Relaxed point defects in NbZr4Si4 (Pnma)

Each is one defect in a periodic cell, named by the atoms that it adds and removes. Nearby atoms may have rearranged, and its site needn't be the most stable one. Unless it was free, the lattice is the bulk crystal's, which may come from another functional.

One Zr vacancy (Nb8Si32Zr31), relaxed in r2SCAN:
71
Lattice="-6.8252 0 7.0137 0 0 14.0274 0 13.4568 28.0548" pbc="T T T"
Si -1.151 0.521 3.295
Si -4.417 0.649 7.264
Si -0.29 3.275 7.785
Si -1.192 0.622 10.145
Nb -1.08 3.329 10.509
Zr -3.346 1.329 11.787
Zr -6.749 1.361 12.747
Si -1.962 3.361 13.056
Nb -4.497 3.359 14.019
Si -4.552 0.533 14.24
Si -0.209 3.366 14.751
Zr -2.265 1.678 15.249
Zr -2.261 5.05 15.249
Zr -5.655 1.677 16.324
Si -3.631 3.371 16.783
Si -1.117 6.175 17.333
Nb -1.071 3.355 17.532
Si -5.397 3.377 18.499
Zr -3.384 1.341 18.734
Zr -3.35 5.379 18.783
Zr -1.153 8.401 18.777
Zr -6.752 1.314 19.784
Zr -6.78 5.41 19.789
Si -1.977 3.289 20.108
Si -2.288 7.253 20.846
Nb -4.492 3.356 21.029
Si -4.541 6.171 21.24
Zr -2.289 4.994 22.267
Zr -0.057 8.058 22.288
Zr -5.731 1.658 23.303
Zr -5.654 5.025 23.323
Zr -3.478 8.053 23.304
Si -1.452 10.083 23.586
Si -3.574 3.2 23.71
Si -1.148 6.17 24.335
Si -5.697 7.251 24.758
Si -3.195 10.094 25.296
Si -5.346 3.35 25.479
Zr -3.372 5.374 25.785
Zr -1.148 8.405 25.767
Zr -6.769 5.352 26.81
Zr -4.565 8.404 26.827
Si -2.283 7.268 27.846
Nb -2.332 10.099 28.052
Si -4.545 6.178 28.251
Si -4.851 10.085 29.019
Zr -0.061 8.069 29.3
Zr -0.075 12.109 29.303
Zr -5.7 5.03 30.312
Zr -3.466 8.064 30.318
Zr -3.466 12.125 30.326
Si -1.451 10.1 30.624
Nb -5.749 10.102 31.572
Si -5.692 7.252 31.763
Si -3.201 10.111 32.329
Zr -1.174 11.817 32.86
Zr -4.565 8.407 33.847
Zr -4.529 11.834 33.89
Si -6.604 10.122 34.296
Si -2.243 13.028 34.974
Nb -2.341 10.093 35.077
Si -4.865 10.096 36.034
Zr -0.032 12.101 36.338
Zr -3.48 12.105 37.328
Nb -5.756 10.094 38.588
Si -5.706 12.914 38.792
Zr -1.172 11.826 39.752
Zr -4.565 11.776 40.862
Si -6.611 10.093 41.342
Si -2.28 12.922 41.864
Si -5.691 12.919 45.815

One Nb vacancy (Nb7Si32Zr32), relaxed in r2SCAN:
71
Lattice="-6.8252 0 7.0137 0 0 14.0274 0 13.4568 28.0548" pbc="T T T"
Si -1.109 0.554 3.294
Si -4.575 0.429 7.251
Si -0.248 3.364 7.764
Zr -2.354 1.719 8.237
Si -1.155 0.538 10.29
Nb -1.069 3.364 10.519
Zr -3.351 1.317 11.803
Zr -6.775 1.339 12.793
Si -1.953 3.364 13.073
Nb -4.496 3.364 14.048
Si -4.554 0.536 14.248
Si -0.209 3.364 14.755
Zr -2.276 1.685 15.264
Zr -2.276 5.044 15.264
Zr -5.693 1.685 16.312
Si -3.638 3.364 16.811
Si -1.109 6.175 17.321
Nb -1.071 3.364 17.531
Si -5.362 3.364 18.517
Zr -3.357 1.291 18.768
Zr -3.357 5.437 18.768
Zr -1.146 8.391 18.758
Zr -6.763 1.303 19.769
Zr -6.763 5.426 19.769
Si -1.977 3.364 20.077
Si -2.289 7.257 20.835
Si -4.575 6.299 21.278
Zr -2.354 5.009 22.264
Zr -0.056 8.052 22.281
Zr -5.642 1.716 23.296
Zr -5.642 5.012 23.296
Zr -3.456 8.078 23.304
Si -1.436 10.093 23.58
Si -3.603 3.364 23.948
Si -1.155 6.19 24.318
Si -5.677 7.243 24.749
Si -3.188 10.093 25.297
Si -5.387 3.364 25.547
Zr -3.351 5.411 25.831
Zr -1.145 8.4 25.772
Zr -1.145 11.786 25.772
Zr -6.775 5.389 26.82
Zr -4.559 8.398 26.823
Si -2.272 7.264 27.853
Nb -2.332 10.093 28.045
Si -4.554 6.192 28.275
Si -4.856 10.093 29.008
Zr -0.044 8.068 29.3
Zr -0.044 12.118 29.3
Zr -5.693 5.043 30.339
Zr -3.464 8.062 30.311
Zr -3.464 12.123 30.311
Si -1.437 10.093 30.597
Nb -5.746 10.093 31.551
Si -5.694 7.275 31.754
Si -3.176 10.093 32.292
Zr -1.146 11.795 32.785
Zr -4.547 8.421 33.818
Zr -4.547 11.764 33.818
Si -6.604 10.093 34.317
Si -2.289 12.929 34.863
Nb -2.329 10.093 35.056
Si -4.848 10.093 36.02
Zr -0.056 12.133 36.308
Zr -3.456 12.107 37.331
Nb -5.74 10.093 38.57
Si -5.677 12.942 38.776
Zr -4.559 11.787 40.851
Si -6.602 10.093 41.323
Si -2.272 12.921 41.88
Si -5.694 12.911 45.782

One Si vacancy (Nb8Si31Zr32), relaxed in r2SCAN:
71
Lattice="-6.8252 0 7.0137 0 0 14.0274 0 13.4568 28.0548" pbc="T T T"
Si -1.093 0.552 3.265
Si -0.244 3.343 7.745
Zr -2.341 1.633 8.156
Zr -5.609 1.585 9.086
Si -1.137 0.554 10.268
Nb -1.082 3.359 10.483
Zr -3.361 1.312 11.718
Zr -6.747 1.341 12.739
Si -1.977 3.362 13.036
Nb -4.499 3.358 13.994
Si -4.551 0.536 14.213
Si -0.206 3.364 14.741
Zr -2.26 1.673 15.219
Zr -2.262 5.047 15.24
Zr -5.675 1.681 16.286
Si -3.63 3.364 16.766
Si -1.137 6.195 17.319
Nb -1.066 3.343 17.485
Si -5.369 3.375 18.474
Zr -3.333 1.352 18.737
Zr -3.363 5.424 18.768
Zr -1.165 8.411 18.776
Zr -6.794 1.382 19.747
Zr -6.77 5.404 19.784
Si -1.977 3.367 20.046
Si -2.292 7.294 20.852
Nb -4.49 3.454 20.995
Si -4.542 6.215 21.242
Zr -2.26 5.063 22.254
Zr -0.053 8.068 22.295
Zr -5.684 5.054 23.297
Zr -3.474 8.084 23.309
Si -1.421 10.086 23.608
Si -3.639 3.338 23.731
Si -1.128 6.196 24.34
Si -5.705 7.265 24.75
Si -3.177 10.087 25.314
Si -5.375 3.321 25.429
Zr -3.365 5.38 25.769
Zr -1.125 8.416 25.791
Zr -6.756 5.364 26.78
Zr -4.563 8.403 26.828
Si -2.283 7.275 27.854
Nb -2.334 10.092 28.063
Si -4.541 6.176 28.238
Si -4.847 10.09 29.028
Zr -0.062 8.091 29.306
Zr -0.163 12.042 29.355
Zr -5.683 5.057 30.311
Zr -3.47 8.066 30.331
Zr -3.477 12.131 30.339
Si -1.483 10.074 30.642
Nb -5.736 10.132 31.601
Si -5.682 7.273 31.776
Si -3.216 10.179 32.383
Zr -1.116 11.795 32.788
Zr -4.557 8.446 33.854
Zr -4.556 11.967 34.028
Si -6.58 10.138 34.322
Si -2.201 12.877 34.893
Nb -2.326 10.097 35.092
Si -4.866 10.127 36.06
Zr -0.013 12.116 36.35
Zr -3.397 12.078 37.379
Nb -5.755 10.077 38.595
Si -5.66 12.903 38.723
Zr -1.141 11.805 39.809
Zr -4.572 11.775 40.842
Si -6.608 10.091 41.353
Si -2.316 12.902 41.878
Si -5.656 12.958 45.865
